Relaxed crystal structures

NpAl2 (Fd-3m), relaxed in r2SCAN:
{"group": "Fd-3m", "origin": 2, "cell": {"a": 7.857}, "sites": [["Np", "8a", 0.125, 0.125, 0.125], ["Al", "16d", 0.5, 0.5, 0.5]]}

Ba4Al5 (P-3m1), relaxed in r2SCAN:
{"group": "P-3m1", "cell": {"a": 6.038, "c": 9.09}, "sites": [["Ba", "2c", 0, 0, 0.2105], ["Ba", "2d", "1/3", "2/3", 0.641], ["Al", "2d", "1/3", "2/3", 0.2298], ["Al", "3e", 0.5, 0, 0]]}

Sr5Al9 (R-3m), relaxed in r2SCAN:
{"group": "R-3m", "cell": {"a": 5.861, "c": 35.613}, "sites": [["Sr", "3b", 0, 0, 0.5], ["Sr", "6c", 0, 0, 0.3168], ["Sr", "6c", 0, 0, 0.217], ["Al", "3a", 0, 0, 0], ["Al", "6c", 0, 0, 0.1236], ["Al", "18h", 0.1702, 0.3404, 0.0656]]}

Ba5Al9H (P1), no spin, relaxed in r2SCAN:
{"group": "P1", "cell": {"a": 12.687, "b": 12.749, "c": 12.779, "alpha": 27.47, "beta": 27.71, "gamma": 27.64}, "sites": [["Ba", "1a", 0.5, 0.5, 0.5], ["Ba", "1a", 0.3114, 0.3236, 0.313], ["Ba", "1a", 0.6704, 0.6955, 0.684], ["Ba", "1a", 0.2056, 0.2188, 0.2239], ["Ba", "1a", 0.7827, 0.7964, 0.7713], ["Al", "1a", -0.0099, 0.014, -0.0023], ["Al", "1a", 0.1231, 0.1315, 0.1044], ["Al", "1a", 0.8751, 0.874, 0.8872], ["Al", "1a", 0.2312, 0.2491, 0.7145], ["Al", "1a", 0.2307, 0.7343, 0.2301], ["Al", "1a", 0.718, 0.2481, 0.23], ["Al", "1a", 0.7522, 0.7649, 0.286], ["Al", "1a", 0.7607, 0.2754, 0.769], ["Al", "1a", 0.2786, 0.7604, 0.758], ["H", "1a", 0.8851, 0.0372, 0.6189]]}

Sr4Al5 (P-3m1), relaxed in r2SCAN:
{"group": "P-3m1", "cell": {"a": 5.848, "c": 8.716}, "sites": [["Sr", "2c", 0, 0, 0.2116], ["Sr", "2d", "1/3", "2/3", 0.6339], ["Al", "2d", "1/3", "2/3", 0.2477], ["Al", "3e", 0.5, 0, 0]]}

Ba4Sr2Al9 (R-3m), relaxed in r2SCAN:
{"group": "R-3m", "cell": {"a": 6.003, "c": 41.239}, "sites": [["Ba", "6c", 0, 0, 0.4357], ["Ba", "6c", 0, 0, 0.1963], ["Sr", "6c", 0, 0, 0.3482], ["Al", "3a", 0, 0, 0], ["Al", "6c", 0, 0, 0.1055], ["Al", "18h", 0.8289, 0.6578, 0.0557]]}

Ba4Ca2Al9 (R-3m), relaxed in r2SCAN:
{"group": "R-3m", "cell": {"a": 5.895, "c": 41.001}, "sites": [["Ba", "6c", 0, 0, 0.4351], ["Ba", "6c", 0, 0, 0.1963], ["Ca", "6c", 0, 0, 0.3476], ["Al", "3a", 0, 0, 0], ["Al", "6c", 0, 0, 0.1044], ["Al", "18h", 0.8278, 0.6556, 0.0539]]}

Ba4Ac2Al9 (R-3m), relaxed in r2SCAN:
{"group": "R-3m", "cell": {"a": 6.023, "c": 41.345}, "sites": [["Ba", "6c", 0, 0, 0.4374], ["Ba", "6c", 0, 0, 0.1957], ["Ac", "6c", 0, 0, 0.3495], ["Al", "3a", 0, 0, 0], ["Al", "6c", 0, 0, 0.1054], ["Al", "18h", 0.8267, 0.6534, 0.0562]]}

Ba4Ac2Al9H (C2), no spin, relaxed in r2SCAN:
{"group": "C2", "cell": {"a": 10.463, "b": 6.047, "c": 14.078, "beta": 105.36}, "sites": [["Ba", "4c", 0.0525, 0, 0.6793], ["Ba", "4c", 0.1853, 0.5255, 0.5881], ["Ac", "4c", 0.149, 0.0033, 0.9503], ["Al", "2a", 0, 0.5016, 0], ["Al", "4c", 0.1131, 0.5044, 0.8303], ["Al", "4c", 0.1136, 0.5003, 0.3188], ["Al", "4c", 0.1469, 0.2434, 0.169], ["Al", "4c", 0.1471, 0.764, 0.1702], ["H", "2b", 0, 0.8339, 0.5]]}

Ra4Sr2Al9 (R-3m), relaxed in r2SCAN:
{"group": "R-3m", "cell": {"a": 6.079, "c": 42.273}, "sites": [["Ra", "6c", 0, 0, 0.4341], ["Ra", "6c", 0, 0, 0.1954], ["Sr", "6c", 0, 0, 0.3477], ["Al", "3a", 0, 0, 0], ["Al", "6c", 0, 0, 0.1022], ["Al", "18h", 0.8288, 0.6576, 0.054]]}

Ba4Ca2Al9 (R3m), relaxed in r2SCAN:
{"group": "R3m", "cell": {"a": 5.921, "c": 41.231}, "sites": [["Ca", "3a", 0, 0, 0.3503], ["Ca", "3a", 0, 0, 0.4332], ["Ba", "3a", 0, 0, 0.1993], ["Ba", "3a", 0, 0, 0.6555], ["Ba", "3a", 0, 0, 0.5666], ["Ba", "3a", 0, 0, 0.8076], ["Al", "3a", 0, 0, 0.0036], ["Al", "3a", 0, 0, 0.1111], ["Al", "3a", 0, 0, 0.8974], ["Al", "9b", 0.8317, 0.6634, 0.0605], ["Al", "9b", 0.1727, 0.3454, 0.9471]]}
